Relaxed structures: R-3m Ba2NF(01-12) on I-42d CuGaSe2(101)

4 cells of Ba2NF(01-12) on 3 of CuGaSe2(101), with [01-1-1] along [11-1]; the film is strained by −2.3% and −4.0% in the plane and +2.7% along its normal. The learned potential PET-MAD placed the film on the substrate, for up to three pairs of terminations. DFT then relaxed up to 6 Å on each side of the interface, with the rest of the substrate held and the rest of the film rigid, and the same atoms of each slab alone.

The interface (56 Ba, 30 Cu, 28 F, 30 Ga, 28 N and 60 Se atoms), relaxed in r2SCAN+rVV10:
232
Lattice="-2.7971 6.1885 0 -13.9858 -6.1885 0 0 0 64" pbc="T T F"
Se -12.968 1.667 7.429
Se -7.374 1.667 7.429
Se -1.78 1.667 7.429
Cu -14.066 -5.806 8.12
Cu -11.269 0.382 8.12
Cu -5.675 0.382 8.12
Cu -14.308 -3.24 8.715
Cu -8.714 -3.24 8.715
Cu -5.917 2.949 8.715
Se -15.28 -0.962 9.012
Se -9.686 -0.962 9.012
Se -4.092 -0.962 9.012
Ga -13.901 1.01 9.521
Ga -8.307 1.01 9.521
Ga -2.712 1.01 9.521
Se -12.566 -3.348 10.265
Se -9.768 2.841 10.265
Se -4.174 2.84 10.265
Ga -11.184 -1.436 10.862
Ga -5.59 -1.436 10.862
Ga -2.793 4.752 10.862
Se -12.591 0.419 11.501
Se -6.996 0.419 11.501
Se -1.402 0.419 11.501
Cu -13.991 -3.923 12.104
Cu -11.194 2.265 12.104
Cu -5.6 2.265 12.104
Se -15.363 -2.063 12.728
Se -9.768 -2.063 12.728
Se -6.971 4.126 12.728
Cu -13.986 -0.2 13.351
Cu -8.392 -0.199 13.351
Cu -2.797 -0.199 13.351
Se -12.587 -4.535 13.956
Se -9.79 1.654 13.956
Se -4.196 1.654 13.956
Ga -11.189 -2.662 14.599
Ga -8.392 3.527 14.599
Ga -2.797 3.527 14.599
Se -12.609 -0.798 15.223
Se -7.015 -0.798 15.223
Se -4.217 5.39 15.223
Ga -13.986 -5.124 15.847
Ga -11.189 1.065 15.847
Ga -5.594 1.065 15.847
Se -9.79 -3.251 16.49
Se -6.993 2.938 16.49
Se -1.399 2.938 16.49
Cu -13.986 -1.397 17.094
Cu -8.392 -1.397 17.094
Cu -5.594 4.791 17.094
Se -15.363 0.466 17.718
Se -9.768 0.466 17.718
Se -4.174 0.466 17.718
Cu -11.189 -3.859 18.342
Cu -8.392 2.329 18.342
Cu -2.797 2.329 18.342
Se -12.587 -2.006 18.946
Se -6.993 -2.006 18.946
Se -4.196 4.183 18.946
Ga -11.189 -0.133 19.589
Ga -5.594 -0.133 19.589
Ga -2.797 6.055 19.589
Se -12.609 1.73 20.213
Se -7.014 1.73 20.213
Se -1.42 1.73 20.213
Ga -13.986 -2.595 20.837
Ga -8.392 -2.595 20.837
Ga -5.594 3.593 20.837
Se -15.384 -0.722 21.48
Se -9.79 -0.722 21.48
Se -4.196 -0.722 21.48
Cu -13.986 1.131 22.084
Cu -8.392 1.131 22.084
Cu -2.797 1.131 22.084
Se -12.566 -3.194 22.708
Se -9.768 2.994 22.708
Se -4.174 2.994 22.708
Cu -11.189 -1.331 23.332
Cu -5.594 -1.331 23.332
Cu -2.797 4.858 23.332
Se -12.587 0.523 23.936
Se -6.993 0.523 23.936
Se -1.399 0.523 23.936
Ga -13.986 -3.793 24.579
Ga -11.189 2.396 24.579
Ga -5.594 2.396 24.579
Se -15.406 -1.93 25.203
Se -9.812 -1.93 25.203
Se -7.014 4.259 25.203
Ga -13.986 -0.066 25.827
Ga -8.392 -0.066 25.827
Ga -2.797 -0.066 25.827
Se -12.591 -4.393 26.474
Se -9.78 1.803 26.465
Se -4.166 1.82 26.459
Cu -11.232 -2.52 27.133
Cu -2.812 3.715 27.104
Cu -8.348 3.622 27.188
Se -12.606 -0.628 27.728
Se -6.962 -0.646 27.66
Se -1.334 -0.574 27.719
Cu -5.353 1.02 28.388
Cu -11.115 1.138 28.351
Cu -13.902 -4.821 28.482
Se -6.71 2.993 28.796
Se -9.706 -3.149 28.866
Se -1.479 3.087 28.972
Ga -8.489 -1.101 29.472
Ga -14.1 -1.265 29.571
Ga -2.7 -1.169 29.675
Ga -8.757 2.712 29.827
Ga -11.834 -3.507 29.864
Se -9.852 0.67 30.348
Se -15.488 0.539 30.423
Se -4.135 0.566 30.355
Se -6.87 -1.726 31.109
Se -12.537 -1.828 31.337
Ga -2.458 2.355 31.348
Se -4.349 4.072 31.506
Ba -4.349 -1.336 33.513
Ba -0.903 0.288 33.622
Ba -11.48 -4.394 33.658
Ba -7.875 -3.179 33.783
N -13.461 -4.336 35.245
N -10.025 -2.914 35.202
N -6.511 -1.432 35.153
N -3.048 0.248 35.17
F -13.4 -0.108 35.297
F -6.363 2.955 35.295
F -2.87 4.56 35.373
F -9.849 1.287 35.524
Ba -5.353 0.724 36.319
Ba -12.342 -2.285 36.39
Ba -1.866 2.331 36.354
Ba -8.784 -0.9 36.456
Ba -15.559 0.089 36.95
Ba -8.495 3.14 36.947
Ba -5.067 4.716 36.902
Ba -12.105 1.573 36.987
F -4.043 2.486 38.333
F -14.528 -2.147 38.368
F -11.031 -0.606 38.415
F -7.536 0.927 38.396
N -7.913 -2.854 38.587
N -4.413 -1.318 38.62
N -0.92 0.221 38.617
N -11.402 -4.41 38.656
Ba -13.566 -4.182 40.032
Ba -10.07 -2.635 40.032
Ba -6.574 -1.087 40.032
Ba -3.077 0.46 40.032
Ba -13.39 -0.17 40.196
Ba -9.894 1.377 40.196
Ba -6.397 2.924 40.196
Ba -2.901 4.471 40.196
F -12.375 -2.294 41.784
F -8.879 -0.747 41.784
N -15.522 0.026 41.783
F -5.383 0.8 41.784
N -12.025 1.573 41.783
F -1.886 2.348 41.784
N -8.529 3.12 41.783
N -5.032 4.667 41.783
Ba -11.362 -4.419 43.371
Ba -7.865 -2.871 43.371
Ba -4.369 -1.324 43.371
Ba -0.872 0.223 43.371
Ba -14.681 -1.954 43.535
Ba -11.185 -0.407 43.535
Ba -7.689 1.14 43.535
Ba -4.192 2.687 43.535
F -13.667 -4.078 45.123
F -10.171 -2.531 45.123
F -6.674 -0.983 45.123
N -13.317 -0.211 45.121
F -3.178 0.564 45.123
N -9.82 1.336 45.121
N -6.324 2.883 45.121
N -2.827 4.431 45.121
Ba -15.45 -0.014 46.709
Ba -11.954 1.533 46.709
Ba -8.457 3.08 46.709
Ba -4.961 4.627 46.709
Ba -12.477 -2.191 46.874
Ba -8.98 -0.644 46.874
Ba -5.484 0.903 46.874
Ba -1.987 2.45 46.874
F -11.462 -4.315 48.462
F -7.966 -2.768 48.462
N -14.608 -1.995 48.46
F -4.469 -1.22 48.462
N -11.112 -0.448 48.46
F -0.973 0.327 48.462
N -7.615 1.099 48.46
N -4.119 2.647 48.46
Ba -13.245 -0.251 50.048
Ba -9.749 1.296 50.048
Ba -6.252 2.843 50.048
Ba -2.756 4.39 50.048
Ba -13.768 -3.975 50.212
Ba -10.272 -2.428 50.212
Ba -6.775 -0.881 50.212
Ba -3.279 0.666 50.212
N -12.436 -2.174 51.707
N -8.939 -0.627 51.707
N -5.443 0.92 51.707
N -1.946 2.467 51.707
F -15.653 0.261 51.951
F -12.157 1.808 51.951
F -8.66 3.355 51.951
F -5.164 4.903 51.951
Ba -14.637 -1.93 53.24
Ba -11.141 -0.383 53.24
Ba -7.644 1.164 53.24
Ba -4.148 2.711 53.24
Ba -11.584 -4.104 53.821
Ba -8.088 -2.557 53.821
Ba -4.591 -1.01 53.821
Ba -1.095 0.537 53.821
F -13.357 -0.096 54.952
F -9.86 1.451 54.952
F -6.364 2.998 54.952
F -2.867 4.546 54.952
N -13.904 -3.602 55.198
N -10.408 -2.055 55.198
N -6.912 -0.507 55.198
N -3.415 1.04 55.198
Ba -12.528 -1.964 56.541
Ba -9.031 -0.417 56.541
Ba -5.535 1.13 56.541
Ba -2.038 2.678 56.541

The strained slab of R-3m Ba2NF(01-12) alone (56 Ba, 28 F and 28 N atoms), relaxed in r2SCAN+rVV10:
112
Lattice="-2.7971 6.1885 0 -13.9858 -6.1885 0 0 0 36" pbc="T T F"
Ba -11.361 -4.554 6.595
Ba -7.865 -3.006 6.595
Ba -4.368 -1.459 6.595
Ba -0.872 0.088 6.595
N -13.475 -4.495 7.947
N -9.979 -2.948 7.947
N -6.482 -1.401 7.947
N -2.986 0.146 7.947
F -13.345 -0.203 8.193
F -9.849 1.344 8.193
F -6.352 2.891 8.193
F -2.856 4.438 8.193
Ba -12.312 -2.408 9.345
Ba -8.815 -0.861 9.345
Ba -5.319 0.686 9.345
Ba -1.822 2.233 9.345
Ba -15.542 0.029 9.873
Ba -12.046 1.576 9.873
Ba -8.549 3.123 9.873
Ba -5.053 4.67 9.873
F -14.507 -2.156 11.148
F -11.011 -0.609 11.148
F -7.514 0.938 11.148
F -4.018 2.486 11.148
N -11.461 -4.323 11.392
N -7.965 -2.776 11.392
N -4.468 -1.229 11.392
N -0.972 0.319 11.392
Ba -13.62 -4.099 12.912
Ba -10.123 -2.552 12.912
Ba -6.627 -1.005 12.912
Ba -3.131 0.542 12.912
Ba -13.444 -0.088 13.076
Ba -9.947 1.459 13.076
Ba -6.451 3.006 13.076
Ba -2.954 4.554 13.076
F -12.429 -2.211 14.664
F -8.932 -0.664 14.664
N -15.575 0.108 14.663
F -5.436 0.883 14.664
N -12.079 1.655 14.663
F -1.94 2.43 14.664
N -8.582 3.203 14.663
N -5.086 4.75 14.663
Ba -11.415 -4.336 16.251
Ba -7.918 -2.789 16.251
Ba -4.422 -1.242 16.251
Ba -0.926 0.305 16.251
Ba -14.735 -1.872 16.415
Ba -11.239 -0.325 16.415
Ba -7.742 1.222 16.415
Ba -4.246 2.77 16.415
F -13.72 -3.995 18.003
F -10.224 -2.448 18.003
F -6.728 -0.901 18.003
N -13.37 -0.128 18.001
F -3.231 0.646 18.003
N -9.874 1.419 18.001
N -6.377 2.966 18.001
N -2.881 4.513 18.001
Ba -15.504 0.068 19.59
Ba -12.007 1.615 19.59
Ba -8.511 3.163 19.59
Ba -5.014 4.71 19.59
Ba -12.53 -2.109 19.754
Ba -9.034 -0.562 19.754
Ba -5.537 0.986 19.754
Ba -2.041 2.533 19.754
F -11.515 -4.232 21.342
F -8.019 -2.685 21.342
N -14.662 -1.913 21.34
F -4.523 -1.138 21.342
N -11.165 -0.365 21.34
F -1.026 0.409 21.342
N -7.669 1.182 21.34
N -4.173 2.729 21.34
Ba -13.299 -0.169 22.928
Ba -9.802 1.378 22.928
Ba -6.306 2.926 22.928
Ba -2.809 4.473 22.928
Ba -13.822 -3.893 23.093
Ba -10.325 -2.345 23.093
Ba -6.829 -0.798 23.093
Ba -3.332 0.749 23.093
N -12.489 -2.092 24.587
N -8.993 -0.544 24.587
N -5.496 1.003 24.587
N -2 2.55 24.587
F -15.707 0.344 24.831
F -12.21 1.891 24.831
F -8.714 3.438 24.831
F -5.217 4.985 24.831
Ba -14.691 -1.848 26.12
Ba -11.194 -0.301 26.12
Ba -7.698 1.246 26.12
Ba -4.201 2.793 26.12
Ba -11.637 -4.022 26.701
Ba -8.141 -2.475 26.701
Ba -4.644 -0.928 26.701
Ba -1.148 0.619 26.701
F -13.41 -0.013 27.832
F -9.914 1.534 27.832
F -6.417 3.081 27.832
F -2.921 4.628 27.832
N -13.958 -3.519 28.078
N -10.461 -1.972 28.078
N -6.965 -0.425 28.078
N -3.469 1.122 28.078
Ba -12.581 -1.881 29.421
Ba -9.085 -0.334 29.421
Ba -5.588 1.213 29.421
Ba -2.092 2.76 29.421

The interface (56 Ba, 30 Cu, 28 F, 30 Ga, 28 N and 60 Se atoms), relaxed in r2SCAN+rVV10:
232
Lattice="-2.7971 6.1885 0 -13.9858 -6.1885 0 0 0 64" pbc="T T F"
Se -15.368 -0.883 7.401
Se -9.774 -0.883 7.401
Se -4.179 -0.883 7.401
Se -12.672 -3.274 8.412
Se -9.874 2.914 8.412
Se -4.28 2.914 8.412
Ga -14.379 0.838 8.589
Ga -8.784 0.838 8.589
Ga -3.19 0.838 8.589
Ga -11.201 -1.532 9.185
Ga -5.606 -1.532 9.185
Ga -2.809 4.657 9.185
Se -12.502 0.423 9.965
Se -6.907 0.423 9.965
Se -1.313 0.423 9.965
Cu -13.873 -3.852 10.405
Cu -11.076 2.336 10.405
Cu -5.482 2.336 10.405
Se -15.382 -2.083 11.102
Se -9.787 -2.083 11.102
Se -6.99 4.105 11.102
Cu -14.018 -0.21 11.718
Cu -8.424 -0.21 11.718
Cu -2.829 -0.21 11.718
Se -12.592 -4.522 12.336
Se -9.795 1.666 12.336
Se -4.201 1.666 12.336
Ga -11.189 -2.662 12.977
Ga -8.392 3.527 12.977
Ga -2.797 3.527 12.977
Se -12.609 -0.798 13.601
Se -7.015 -0.798 13.601
Se -4.217 5.39 13.601
Ga -13.986 -5.124 14.225
Ga -11.189 1.065 14.225
Ga -5.594 1.065 14.225
Se -9.79 -3.251 14.868
Se -6.993 2.938 14.868
Se -1.399 2.938 14.868
Cu -13.986 -1.397 15.472
Cu -8.392 -1.397 15.472
Cu -5.594 4.791 15.472
Se -15.363 0.466 16.096
Se -9.768 0.466 16.096
Se -4.174 0.466 16.096
Cu -11.189 -3.859 16.72
Cu -8.392 2.329 16.72
Cu -2.797 2.329 16.72
Se -12.587 -2.006 17.324
Se -6.993 -2.006 17.324
Se -4.196 4.183 17.324
Ga -11.189 -0.133 17.967
Ga -5.594 -0.133 17.967
Ga -2.797 6.055 17.967
Se -12.609 1.73 18.591
Se -7.014 1.73 18.591
Se -1.42 1.73 18.591
Ga -13.986 -2.595 19.215
Ga -8.392 -2.595 19.215
Ga -5.594 3.593 19.215
Se -15.384 -0.722 19.858
Se -9.79 -0.722 19.858
Se -4.196 -0.722 19.858
Cu -13.986 1.131 20.463
Cu -8.392 1.131 20.463
Cu -2.797 1.131 20.463
Se -12.566 -3.194 21.086
Se -9.768 2.994 21.086
Se -4.174 2.994 21.086
Cu -11.189 -1.331 21.71
Cu -5.594 -1.331 21.71
Cu -2.797 4.858 21.71
Se -12.587 0.523 22.315
Se -6.993 0.523 22.315
Se -1.399 0.523 22.315
Ga -13.986 -3.793 22.958
Ga -11.189 2.396 22.958
Ga -5.594 2.396 22.958
Se -15.406 -1.93 23.581
Se -9.812 -1.93 23.581
Se -7.014 4.259 23.581
Ga -13.986 -0.066 24.205
Ga -8.392 -0.066 24.205
Ga -2.797 -0.066 24.205
Se -12.587 -4.382 24.848
Se -9.79 1.806 24.848
Se -4.196 1.806 24.848
Cu -11.189 -2.529 25.453
Cu -8.392 3.66 25.453
Cu -2.797 3.66 25.453
Se -12.566 -0.665 26.077
Se -6.971 -0.665 26.077
Se -4.174 5.523 26.077
Cu -14.015 -4.982 26.668
Cu -11.15 1.157 26.705
Cu -5.595 1.2 26.698
Se -9.764 -3.175 27.253
Se -6.986 3.05 27.32
Se -1.43 3.038 27.32
Ga -14.018 -1.278 27.915
Ga -8.35 -1.321 27.943
Ga -2.817 -1.244 27.941
Se -9.7 0.614 28.538
Se -12.68 -5.601 28.556
Se -4.217 0.655 28.594
Ga -11.183 -3.77 29.1
Ga -8.233 2.426 29.314
Ga -2.766 2.512 29.289
Se -12.485 -1.821 29.78
Se -6.869 -1.83 29.877
Se -4.17 4.462 29.896
Cu -11.44 0.349 29.999
Cu -5.856 0.416 30.212
Cu -0.36 0.527 30.209
Cu -8.441 -3.291 30.602
Cu -14.029 -3.066 30.845
Cu -5.674 3.081 30.899
Se -13.016 1.612 31.142
Se -1.814 1.908 31.435
Se -7.348 1.691 31.455
Ba -5.462 -1.98 33.738
Ba -1.878 -0.619 33.741
Ba -12.471 -5.06 33.769
Ba -9.012 -3.326 33.936
N -13.183 1.139 35.218
N -9.607 2.689 35.233
N -6.127 4.084 35.199
N -2.608 5.626 35.228
F -13.292 -3.227 35.407
F -6.259 -0.124 35.392
F -2.747 1.324 35.354
F -9.807 -1.565 35.606
Ba -14.293 -1.014 36.495
Ba -7.308 2.056 36.466
Ba -3.776 3.536 36.508
Ba -10.845 0.63 36.588
Ba -4.06 -0.38 37.026
Ba -0.6 1.158 37.035
Ba -11.14 -3.415 37.108
Ba -7.541 -1.835 37.11
F -12.095 -1.21 38.431
F -8.637 0.313 38.431
F -5.088 1.827 38.399
F -1.606 3.387 38.382
N -8.894 -3.679 38.623
N -1.908 -0.577 38.65
N -12.404 -5.217 38.671
N -5.398 -2.111 38.683
Ba -13.035 0.743 40.124
Ba -9.538 2.29 40.124
Ba -6.042 3.837 40.124
Ba -2.545 5.384 40.124
Ba -13.211 -3.269 40.288
Ba -9.715 -1.722 40.288
Ba -6.218 -0.175 40.288
Ba -2.722 1.372 40.288
N -11.079 -3.465 41.875
N -7.583 -1.918 41.875
F -14.226 -1.145 41.876
N -4.086 -0.371 41.875
F -10.729 0.402 41.876
N -0.59 1.176 41.875
F -7.233 1.949 41.876
F -3.736 3.496 41.876
Ba -12.442 -5.209 43.463
Ba -8.946 -3.662 43.463
Ba -5.449 -2.115 43.463
Ba -1.953 -0.568 43.463
Ba -11.919 -1.485 43.627
Ba -8.423 0.062 43.627
Ba -4.927 1.609 43.627
Ba -1.43 3.156 43.627
N -13.284 -3.228 45.214
N -9.788 -1.681 45.214
N -6.291 -0.134 45.214
F -12.934 0.639 45.215
N -2.795 1.413 45.214
F -9.438 2.186 45.215
F -5.941 3.733 45.215
F -2.445 5.28 45.215
Ba -11.151 -3.425 46.802
Ba -7.654 -1.878 46.802
Ba -4.158 -0.331 46.802
Ba -0.662 1.216 46.802
Ba -14.124 -1.248 46.966
Ba -10.628 0.299 46.966
Ba -7.131 1.846 46.966
Ba -3.635 3.393 46.966
F -12.342 -5.313 48.554
F -8.845 -3.766 48.554
F -5.349 -2.219 48.554
N -11.993 -1.444 48.552
F -1.853 -0.672 48.554
N -8.496 0.103 48.552
N -5 1.65 48.552
N -1.503 3.197 48.552
Ba -13.356 -3.188 50.141
Ba -9.859 -1.641 50.141
Ba -6.363 -0.094 50.141
Ba -2.866 1.453 50.141
Ba -12.833 0.536 50.305
Ba -9.336 2.083 50.305
Ba -5.84 3.63 50.305
Ba -2.344 5.177 50.305
N -14.165 -1.265 51.799
N -10.669 0.282 51.799
N -7.173 1.829 51.799
N -3.676 3.376 51.799
F -10.948 -3.7 52.043
F -7.452 -2.153 52.043
F -3.955 -0.606 52.043
F -0.459 0.941 52.043
Ba -11.964 -1.509 53.333
Ba -8.468 0.038 53.333
Ba -4.971 1.585 53.333
Ba -1.475 3.132 53.333
Ba -15.017 0.665 53.913
Ba -11.521 2.212 53.913
Ba -8.024 3.759 53.913
Ba -4.528 5.306 53.913
F -13.244 -3.343 55.045
F -9.748 -1.796 55.045
F -6.252 -0.249 55.045
F -2.755 1.298 55.045
N -12.697 0.163 55.29
N -9.2 1.71 55.29
N -5.704 3.257 55.29
N -2.207 4.804 55.29
Ba -14.073 -1.475 56.633
Ba -10.577 0.072 56.633
Ba -7.08 1.619 56.633
Ba -3.584 3.166 56.633
